Relaxed structures: I4/mmm MoSi2(110) on F-43m AlSb(111)B

4 cells of MoSi2(110) on 4 of AlSb(111)B, with [1-1-1] along [10-1]; the film is strained by −3.4% and −3.6% in the plane and +0.8% along its normal. The learned potential PET-MAD placed the film on the substrate, for up to three pairs of terminations. DFT then relaxed up to 6 Å on each side of the interface, with the rest of the substrate held and the rest of the film rigid, and the same atoms of each slab alone.

The interface (28 Al, 24 Mo, 28 Sb and 48 Si atoms), relaxed in r2SCAN+rVV10:
128
Lattice="8.7189 0 0 4.3594 7.5508 0 0 0 50.4" pbc="T T F"
Sb 4.366 0.295 7.377
Al 8.725 2.696 7.419
Sb 2.45 3.615 7.375
Sb 6.287 3.62 7.377
Al 6.704 6.192 7.417
Al 10.739 6.187 7.423
Sb 4.363 7.543 7.51
Al 4.37 0.004 10.063
Al 2.187 3.78 10.062
Al 6.548 3.781 10.062
Al 0.009 0.005 10.218
Sb 2.207 1.273 11.027
Sb 6.532 1.274 11.026
Sb 4.367 5.019 11.026
Sb 8.728 5.04 11.003
Al 2.18 1.258 13.681
Al 6.539 1.258 13.681
Al 4.359 5.034 13.681
Al 8.719 5.034 13.681
Sb 4.359 2.517 14.571
Sb 8.719 2.517 14.571
Sb 6.539 6.292 14.571
Sb 10.899 6.292 14.571
Al 4.359 2.517 17.24
Al 8.719 2.517 17.24
Al 6.539 6.292 17.24
Al 10.899 6.292 17.24
Sb 0 0 18.13
Sb 4.359 0 18.13
Sb 2.18 3.775 18.13
Sb 6.539 3.775 18.13
Al 0 0 20.8
Al 4.359 0 20.8
Al 2.18 3.775 20.8
Al 6.539 3.775 20.8
Sb 2.18 1.258 21.69
Sb 6.539 1.258 21.69
Sb 4.359 5.034 21.69
Sb 8.719 5.034 21.69
Al 2.18 1.258 24.359
Al 6.539 1.258 24.359
Al 4.359 5.034 24.359
Al 8.719 5.034 24.359
Sb 8.706 2.51 25.229
Sb 6.555 6.302 25.23
Sb 4.355 2.519 25.253
Sb 10.898 6.287 25.253
Al 8.699 2.508 27.865
Al 4.298 2.635 27.918
Al 10.967 6.185 27.918
Al 6.886 6.496 27.852
Sb 6.392 4.075 28.836
Sb 4.542 7.28 28.836
Sb 10.788 3.715 28.937
Sb 4.615 0.152 29
Al 7.185 1.635 29.715
Si 1.957 1.129 31.657
Si 4.075 2.37 31.703
Si 8.53 2.414 31.66
Mo 6.295 3.627 31.659
Mo 10.673 3.651 31.739
Si 4.125 4.904 31.671
Si 8.49 4.914 31.657
Si 6.276 6.146 31.689
Si 10.624 6.128 31.703
Mo 12.823 7.423 31.658
Si 6.21 1.074 31.793
Mo 8.441 7.396 31.751
Si 0.824 0.482 33.921
Mo 7.371 1.745 33.937
Si 5.194 3.007 33.939
Si 7.364 4.256 33.921
Si 11.735 6.779 33.939
Si 5.166 0.471 33.983
Mo 3.007 1.743 33.981
Si 9.56 3.008 33.955
Si 3.01 4.261 33.954
Mo 5.188 5.518 33.973
Mo 9.547 5.516 33.981
Si 7.362 6.773 33.969
Si 1.921 1.116 36.248
Si 6.285 1.117 36.248
Si 4.091 2.369 36.248
Si 8.451 2.368 36.246
Mo 6.279 3.626 36.236
Mo 10.636 3.629 36.245
Si 4.104 4.892 36.247
Si 8.461 4.889 36.248
Si 6.269 6.142 36.248
Si 10.631 6.142 36.248
Mo 8.455 7.404 36.247
Mo 12.814 7.408 36.236
Si 0.823 0.483 38.527
Si 5.182 0.483 38.527
Mo 3.006 1.742 38.527
Mo 7.366 1.742 38.527
Si 5.192 3.001 38.527
Si 9.552 3.001 38.527
Si 3.002 4.258 38.527
Si 7.362 4.258 38.527
Mo 5.186 5.517 38.527
Mo 9.546 5.517 38.527
Si 7.372 6.776 38.527
Si 11.732 6.776 38.527
Si 1.917 1.11 40.819
Si 6.276 1.11 40.819
Si 4.096 2.369 40.816
Si 8.456 2.369 40.816
Mo 6.275 3.627 40.779
Mo 10.635 3.627 40.779
Si 4.097 4.886 40.819
Si 8.456 4.886 40.819
Si 6.276 6.144 40.816
Si 10.635 6.144 40.816
Mo 8.455 7.402 40.779
Mo 12.814 7.402 40.779
Mo 3.008 1.737 42.994
Mo 7.367 1.737 42.994
Mo 5.187 5.513 42.994
Mo 9.547 5.513 42.994
Si 0.813 0.473 43.096
Si 5.172 0.473 43.096
Si 5.2 3.005 43.094
Si 9.56 3.005 43.094
Si 2.993 4.248 43.096
Si 7.352 4.248 43.096
Si 7.38 6.781 43.094
Si 11.739 6.781 43.094

The strained slab of I4/mmm MoSi2(110) alone (24 Mo and 48 Si atoms), relaxed in r2SCAN+rVV10:
72
Lattice="8.7189 0 0 4.3594 7.5508 0 0 0 25.6" pbc="T T F"
Si 1.941 1.13 7.082
Si 6.301 1.13 7.082
Si 4.082 2.366 7.082
Si 8.441 2.366 7.082
Si 4.121 4.905 7.082
Si 8.48 4.905 7.082
Si 6.262 6.141 7.082
Si 10.621 6.141 7.082
Mo 6.281 3.635 7.155
Mo 10.641 3.635 7.155
Mo 8.461 7.411 7.155
Mo 12.82 7.411 7.155
Si 0.82 0.483 9.352
Si 5.18 0.483 9.352
Mo 3.011 1.748 9.388
Mo 7.371 1.748 9.388
Si 5.202 3.013 9.351
Si 9.561 3.013 9.351
Si 3 4.258 9.352
Si 7.36 4.258 9.352
Mo 5.191 5.523 9.388
Mo 9.55 5.523 9.388
Si 7.381 6.788 9.351
Si 11.741 6.788 9.351
Si 1.924 1.121 11.652
Si 6.283 1.121 11.652
Si 4.096 2.375 11.653
Si 8.455 2.375 11.653
Mo 6.279 3.635 11.652
Mo 10.639 3.635 11.652
Si 4.103 4.896 11.652
Si 8.463 4.896 11.652
Si 6.276 6.15 11.653
Si 10.635 6.15 11.653
Mo 8.459 7.411 11.652
Mo 12.818 7.411 11.652
Si 0.824 0.489 13.933
Si 5.184 0.489 13.933
Mo 3.008 1.748 13.932
Mo 7.367 1.748 13.932
Si 5.194 3.007 13.932
Si 9.554 3.007 13.932
Si 3.004 4.265 13.933
Si 7.363 4.265 13.933
Mo 5.188 5.523 13.932
Mo 9.547 5.523 13.932
Si 7.374 6.783 13.932
Si 11.733 6.783 13.932
Si 1.919 1.117 16.224
Si 6.278 1.117 16.224
Si 4.098 2.375 16.221
Si 8.457 2.375 16.221
Mo 6.277 3.633 16.184
Mo 10.636 3.633 16.184
Si 4.098 4.892 16.224
Si 8.458 4.892 16.224
Si 6.278 6.151 16.221
Si 10.637 6.151 16.221
Mo 8.457 7.409 16.184
Mo 12.816 7.409 16.184
Mo 3.009 1.744 18.399
Mo 7.369 1.744 18.399
Mo 5.189 5.519 18.399
Mo 9.549 5.519 18.399
Si 0.814 0.479 18.501
Si 5.174 0.479 18.501
Si 5.202 3.012 18.5
Si 9.562 3.012 18.5
Si 2.994 4.255 18.501
Si 7.354 4.255 18.501
Si 7.382 6.787 18.5
Si 11.741 6.787 18.5

The interface (28 Al, 24 Mo, 28 Sb and 48 Si atoms), relaxed in r2SCAN+rVV10:
128
Lattice="8.7189 0 0 4.3594 7.5508 0 0 0 50.4" pbc="T T F"
Sb 10.893 6.286 6.683
Al 10.906 4.044 8.378
Al 8.959 7.416 8.378
Al 12.836 7.406 8.368
Sb 2.177 1.254 8.903
Al 6.551 3.777 9.309
Sb 6.549 1.226 9.598
Sb 4.338 5.048 9.6
Sb 8.759 5.053 9.603
Al 2.179 1.258 11.867
Al 6.539 1.267 12.236
Al 4.367 5.029 12.237
Al 8.71 5.029 12.239
Sb 4.359 2.517 13.017
Sb 8.719 2.517 13.017
Sb 6.539 6.292 13.017
Sb 10.899 6.292 13.017
Al 4.359 2.517 15.687
Al 8.719 2.517 15.687
Al 6.539 6.292 15.687
Al 10.899 6.292 15.687
Sb 0 0 16.577
Sb 4.359 0 16.577
Sb 2.18 3.775 16.577
Sb 6.539 3.775 16.577
Al 0 0 19.247
Al 4.359 0 19.247
Al 2.18 3.775 19.247
Al 6.539 3.775 19.247
Sb 2.18 1.258 20.137
Sb 6.539 1.258 20.137
Sb 4.359 5.034 20.137
Sb 8.719 5.034 20.137
Al 2.18 1.258 22.806
Al 6.539 1.258 22.806
Al 4.359 5.034 22.806
Al 8.719 5.034 22.806
Sb 4.359 2.517 23.696
Sb 8.719 2.517 23.696
Sb 6.539 6.292 23.696
Sb 10.899 6.292 23.696
Al 6.537 6.317 26.33
Al 8.713 2.53 26.367
Al 4.331 2.557 26.372
Al 10.759 6.257 26.401
Sb 13.007 7.489 27.175
Sb 6.552 3.818 27.283
Sb 4.276 0.076 27.352
Sb 10.861 3.74 27.372
Sb 4.875 6.335 29.808
Al 3.666 0.951 29.941
Al 1.529 2.533 29.905
Al 7.006 4.619 29.888
Sb 7.456 1.732 30.06
Al 4.064 3.639 30.139
Sb 9.62 5.692 30.051
Si 2.061 1.117 32.11
Si 4.22 2.328 32.269
Si 8.639 2.423 32.346
Mo 6.394 3.624 32.293
Mo 10.769 3.696 32.293
Si 4.212 4.939 32.347
Si 8.533 4.887 32.347
Si 6.401 6.171 32.31
Mo 12.94 7.452 32.321
Si 6.346 1.098 32.371
Si 10.797 6.202 32.373
Mo 8.573 7.388 32.367
Si 0.955 0.509 34.534
Si 5.291 0.497 34.593
Mo 3.127 1.766 34.577
Mo 7.487 1.768 34.57
Si 5.303 3.023 34.563
Si 9.687 3.026 34.577
Si 3.126 4.271 34.569
Si 7.471 4.274 34.577
Mo 5.308 5.536 34.588
Mo 9.672 5.531 34.586
Si 7.486 6.8 34.576
Si 11.863 6.808 34.594
Si 2.044 1.136 36.859
Si 6.403 1.138 36.87
Si 4.207 2.385 36.855
Si 8.572 2.388 36.867
Mo 6.396 3.647 36.859
Mo 10.756 3.65 36.861
Si 4.224 4.91 36.868
Si 8.582 4.91 36.868
Si 6.389 6.163 36.87
Si 10.751 6.162 36.869
Mo 8.576 7.422 36.862
Mo 12.937 7.428 36.857
Si 0.943 0.502 39.146
Si 5.302 0.502 39.146
Mo 3.126 1.761 39.146
Mo 7.486 1.761 39.146
Si 5.313 3.02 39.146
Si 9.672 3.02 39.146
Si 3.122 4.278 39.146
Si 7.482 4.278 39.146
Mo 5.306 5.536 39.146
Mo 9.666 5.536 39.146
Si 7.492 6.796 39.146
Si 11.852 6.796 39.146
Si 2.037 1.13 41.438
Si 6.397 1.13 41.438
Si 4.216 2.388 41.435
Si 8.576 2.388 41.435
Mo 6.395 3.646 41.398
Mo 10.755 3.646 41.398
Si 4.217 4.905 41.438
Si 8.576 4.905 41.438
Si 6.396 6.164 41.435
Si 10.756 6.164 41.435
Mo 8.575 7.422 41.398
Mo 12.935 7.422 41.398
Mo 3.128 1.757 43.612
Mo 7.487 1.757 43.612
Mo 5.308 5.532 43.612
Mo 9.667 5.532 43.612
Si 0.933 0.492 43.715
Si 5.292 0.492 43.715
Si 5.32 3.025 43.713
Si 9.68 3.025 43.713
Si 3.113 4.268 43.715
Si 7.472 4.268 43.715
Si 7.5 6.8 43.713
Si 11.86 6.8 43.713
